Relaxed surfaces of DyNbO4 (C2/c)

Miller indices refer to the conventional cell with roughly a = 7.0 Å, b = 10.9 Å, c = 5.0 Å, beta = 131.4°. A slab's termination, or an adsorbate's site, needn't be the most stable one. Unless it was free, the lattice is the bulk crystal's, which may come from another functional.

A (010) slab (4 Dy, 4 Nb and 16 O atoms), relaxed in r2SCAN:
24
Lattice="5.0904 0 0 -0.3644 5.271 0 0 0 25.4423" pbc="T T F"
O 4.842 1.087 7.679
O 2.429 4.184 7.679
Nb 3.818 0 8.722
Dy 1.09 2.635 8.655
O 2.591 1.262 9.55
O 4.681 4.009 9.55
O 0.111 1.332 10.371
O 2.07 3.939 10.371
Nb 1.273 0 11.133
Dy 3.636 2.635 11.394
O 2.489 0.845 12.25
O 4.782 4.426 12.25
O 4.964 1.79 13.193
O 2.307 3.481 13.193
Dy 3.818 0 14.049
Nb 1.09 2.635 14.309
O 2.252 1.303 15.071
O -0.071 3.968 15.071
O 4.863 1.373 15.892
O 2.408 3.898 15.892
Nb 3.636 2.635 16.72
Dy 1.273 0 16.788
O 2.611 1.548 17.763
O 4.66 3.723 17.763

A (010) slab with OH added as an adsorbate (8 Dy, 1 H, 8 Nb and 33 O atoms, net moment 1 μB), relaxed in r2SCAN with the first 24 atoms held:
50
Lattice="4.726 5.271 0 -5.4549 5.271 0 0 0 25.4423" pbc="T T F"
O -0.248 1.087 6.429
O -2.661 4.184 6.429
O 2.429 4.184 6.429
O -0.613 6.358 6.429
Dy 1.09 2.635 7.405
Dy 0.726 7.906 7.405
Nb -1.637 5.271 7.472
Nb 3.453 5.271 7.472
O -0.41 4.009 8.3
O -2.864 6.533 8.3
O 2.226 6.533 8.3
O -0.774 9.28 8.3
O 0.111 1.332 9.121
O -3.021 3.939 9.121
O 2.07 3.939 9.121
O -0.253 6.603 9.121
Nb -4.182 5.271 9.883
Nb 0.908 5.271 9.883
Dy -1.455 2.635 10.144
Dy -1.819 7.906 10.144
O -0.308 4.426 11
O -2.966 6.116 11
O 2.125 6.116 11
O -0.673 9.697 11
O -0.13 1.791 11.932
O -2.79 3.487 11.93
O 2.304 3.48 11.929
O -0.495 7.061 11.954
Dy -1.639 5.27 12.805
Dy 3.452 5.272 12.797
Nb 1.087 2.636 13.046
Nb 0.736 7.907 13.052
O -0.066 3.969 13.817
O -3.206 6.586 13.817
O 1.861 6.565 13.81
O -0.462 9.196 13.85
O -0.247 1.364 14.627
O -2.67 3.894 14.619
O 2.422 3.94 14.597
O -0.625 6.624 14.692
Nb -1.802 7.976 15.431
Nb -1.441 2.636 15.473
Dy 0.909 5.27 15.543
Dy -4.155 5.272 15.562
O -0.361 3.672 16.506
O 2.252 6.813 16.509
O -2.966 7.009 16.507
O -0.833 9.028 16.523
O -2.956 5.079 17.535
H -3.172 5.58 18.333

A (010) slab with OH added as an adsorbate (8 Dy, 1 H, 8 Nb and 33 O atoms, net moment 1 μB), relaxed in r2SCAN with the first 24 atoms held:
50
Lattice="4.726 5.271 0 -5.4549 5.271 0 0 0 25.4423" pbc="T T F"
O -0.248 1.087 6.429
O -2.661 4.184 6.429
O 2.429 4.184 6.429
O -0.613 6.358 6.429
Dy 1.09 2.635 7.405
Dy 0.726 7.906 7.405
Nb -1.637 5.271 7.472
Nb 3.453 5.271 7.472
O -0.41 4.009 8.3
O -2.864 6.533 8.3
O 2.226 6.533 8.3
O -0.774 9.28 8.3
O 0.111 1.332 9.121
O -3.021 3.939 9.121
O 2.07 3.939 9.121
O -0.253 6.603 9.121
Nb -4.182 5.271 9.883
Nb 0.908 5.271 9.883
Dy -1.455 2.635 10.144
Dy -1.819 7.906 10.144
O -0.308 4.426 11
O -2.966 6.116 11
O 2.125 6.116 11
O -0.673 9.697 11
O -0.149 1.806 11.948
O -2.801 3.479 11.936
O 2.287 3.49 11.87
O -0.502 7.069 11.988
Dy -1.627 5.269 12.814
Dy 3.44 5.266 12.78
Nb 1.103 2.657 13.023
Nb 0.742 7.909 13.086
O -0.048 3.974 13.834
O -3.242 6.562 13.77
O 1.864 6.565 13.837
O -0.472 9.217 13.888
O 2.478 3.928 14.471
O -2.711 3.878 14.571
O -0.245 1.372 14.694
O -0.63 6.676 14.77
Nb -1.543 2.586 15.475
Dy -4.1 5.336 15.483
Nb -1.705 8.142 15.506
Dy 0.922 5.127 15.616
O -0.651 3.758 16.527
O -2.515 6.643 16.525
O 2.165 6.79 16.533
O -0.574 9.082 16.55
O 2.187 3.494 16.868
H 2.36 3.345 17.802

A (010) slab (8 Dy, 8 Nb and 32 O atoms), relaxed in r2SCAN with the first 24 atoms held:
48
Lattice="4.726 5.271 0 -5.4549 5.271 0 0 0 25.4423" pbc="T T F"
O -0.248 1.087 6.429
O -2.661 4.184 6.429
O 2.429 4.184 6.429
O -0.613 6.358 6.429
Dy 1.09 2.635 7.405
Dy 0.726 7.906 7.405
Nb -1.637 5.271 7.472
Nb 3.453 5.271 7.472
O -0.41 4.009 8.3
O -2.864 6.533 8.3
O 2.226 6.533 8.3
O -0.774 9.28 8.3
O 0.111 1.332 9.121
O -3.021 3.939 9.121
O 2.07 3.939 9.121
O -0.253 6.603 9.121
Nb -4.182 5.271 9.883
Nb 0.908 5.271 9.883
Dy -1.455 2.635 10.144
Dy -1.819 7.906 10.144
O -0.308 4.426 11
O -2.966 6.116 11
O 2.125 6.116 11
O -0.673 9.697 11
O -0.126 1.79 11.941
O -2.784 3.481 11.941
O 2.306 3.481 11.941
O -0.492 7.061 11.941
Dy -1.638 5.271 12.799
Dy 3.452 5.272 12.801
Nb 1.089 2.636 13.056
Nb 0.725 7.907 13.056
O -0.073 3.965 13.821
O -3.205 6.577 13.821
O 1.885 6.576 13.821
O -0.437 9.237 13.82
O -0.233 1.369 14.642
O -2.682 3.902 14.64
O 2.41 3.903 14.641
O -0.597 6.64 14.641
Nb -1.458 2.636 15.467
Dy -4.184 5.271 15.538
Dy 0.905 5.271 15.538
Nb -1.821 7.907 15.467
O -0.433 3.721 16.512
O -2.848 6.822 16.511
O 2.241 6.823 16.511
O -0.794 8.991 16.511

A (010) slab (8 Dy, 8 Nb and 32 O atoms), relaxed in HSE06+D4 with the first 24 atoms held:
48
Lattice="4.726 5.271 0 -5.4549 5.271 0 0 0 25.4423" pbc="T T F"
O -0.248 1.087 6.429
O -2.661 4.184 6.429
O 2.429 4.184 6.429
O -0.613 6.358 6.429
Dy 1.09 2.635 7.405
Dy 0.726 7.906 7.405
Nb -1.637 5.271 7.472
Nb 3.453 5.271 7.472
O -0.41 4.009 8.3
O -2.864 6.533 8.3
O 2.226 6.533 8.3
O -0.774 9.28 8.3
O 0.111 1.332 9.121
O -3.021 3.939 9.121
O 2.07 3.939 9.121
O -0.253 6.603 9.121
Nb -4.182 5.271 9.883
Nb 0.908 5.271 9.883
Dy -1.455 2.635 10.144
Dy -1.819 7.906 10.144
O -0.308 4.426 11
O -2.966 6.116 11
O 2.125 6.116 11
O -0.673 9.697 11
O -0.117 1.792 11.923
O -2.792 3.479 11.923
O 2.298 3.479 11.923
O -0.482 7.063 11.923
Dy -1.637 5.271 12.77
Dy 3.453 5.271 12.77
Nb 1.09 2.635 13.029
Nb 0.726 7.906 13.029
O -0.07 3.959 13.781
O -3.204 6.583 13.781
O 1.887 6.583 13.781
O -0.435 9.23 13.781
O -0.225 1.38 14.596
O -2.685 3.891 14.596
O 2.406 3.891 14.596
O -0.589 6.651 14.596
Nb -1.455 2.635 15.411
Nb -1.819 7.906 15.411
Dy -4.182 5.271 15.48
Dy 0.908 5.271 15.48
O -0.441 3.72 16.444
O -2.833 6.822 16.444
O 2.257 6.822 16.444
O -0.805 8.991 16.444

A (010) slab with OH added as an adsorbate (8 Dy, 1 H, 8 Nb and 33 O atoms, net moment 1 μB), relaxed in HSE06+D4 with the first 24 atoms held:
50
Lattice="4.726 5.271 0 -5.4549 5.271 0 0 0 25.4423" pbc="T T F"
O -0.248 1.087 6.429
O -2.661 4.184 6.429
O 2.429 4.184 6.429
O -0.613 6.358 6.429
Dy 1.09 2.635 7.405
Dy 0.726 7.906 7.405
Nb -1.637 5.271 7.472
Nb 3.453 5.271 7.472
O -0.41 4.009 8.3
O -2.864 6.533 8.3
O 2.226 6.533 8.3
O -0.774 9.28 8.3
O 0.111 1.332 9.121
O -3.021 3.939 9.121
O 2.07 3.939 9.121
O -0.253 6.603 9.121
Nb -4.182 5.271 9.883
Nb 0.908 5.271 9.883
Dy -1.455 2.635 10.144
Dy -1.819 7.906 10.144
O -0.308 4.426 11
O -2.966 6.116 11
O 2.125 6.116 11
O -0.673 9.697 11
O -0.098 1.786 11.845
O 2.318 3.461 11.927
O -0.463 7.067 11.922
O -2.782 3.471 11.97
Dy 3.467 5.274 12.747
Dy -1.647 5.271 12.786
Nb 1.075 2.613 12.992
Nb 0.711 7.908 13.063
O -0.031 3.97 13.737
O -3.235 6.571 13.79
O -0.42 9.237 13.799
O 1.923 6.599 13.851
O -0.304 1.346 14.415
O -0.56 6.668 14.532
O 2.422 3.89 14.646
O -2.658 3.845 14.722
Nb -1.576 2.395 15.442
Dy 0.835 5.207 15.424
Nb -1.735 7.956 15.419
Dy -4.205 5.413 15.555
O -0.756 3.889 16.477
O 2.041 6.727 16.483
O -2.626 6.789 16.454
O -0.733 9.021 16.469
O -0.01 1.804 16.783
H -0.187 1.933 17.716
